Relaxed crystal structures

K2OsBr6 (Fm-3m), relaxed in PBE:
{"group": "Fm-3m", "cell": {"a": 10.538}, "sites": [["K", "8c", 0.25, 0.25, 0.25], ["Os", "4a", 0, 0, 0], ["Br", "24e", 0.2376, 0, 0]]}

K2ReCl6 (Fm-3m), relaxed in PBE:
{"group": "Fm-3m", "cell": {"a": 10.068}, "sites": [["K", "8c", 0.25, 0.25, 0.25], ["Re", "4a", 0, 0, 0], ["Cl", "24e", 0.2356, 0, 0]]}

K2MnBr6 (Fm-3m), relaxed in PBE:
{"group": "Fm-3m", "cell": {"a": 10.479}, "sites": [["K", "8c", 0.25, 0.25, 0.25], ["Mn", "4a", 0, 0, 0], ["Br", "24e", 0.2347, 0, 0]]}

K2MoCl6 (Fm-3m), relaxed in PBE:
{"group": "Fm-3m", "cell": {"a": 10.049}, "sites": [["K", "8c", 0.25, 0.25, 0.25], ["Mo", "4a", 0, 0, 0], ["Cl", "24e", 0.2381, 0, 0]]}

K2HgCl6 (Fm-3m), relaxed in PBE:
{"group": "Fm-3m", "cell": {"a": 10.094}, "sites": [["K", "8c", 0.25, 0.25, 0.25], ["Hg", "4a", 0, 0, 0], ["Cl", "24e", 0.2512, 0, 0]]}

K2CoCl6 (Fm-3m), relaxed in PBE:
{"group": "Fm-3m", "cell": {"a": 9.812}, "sites": [["K", "8c", 0.25, 0.25, 0.25], ["Co", "4a", 0, 0, 0], ["Cl", "24e", 0.2293, 0, 0]]}
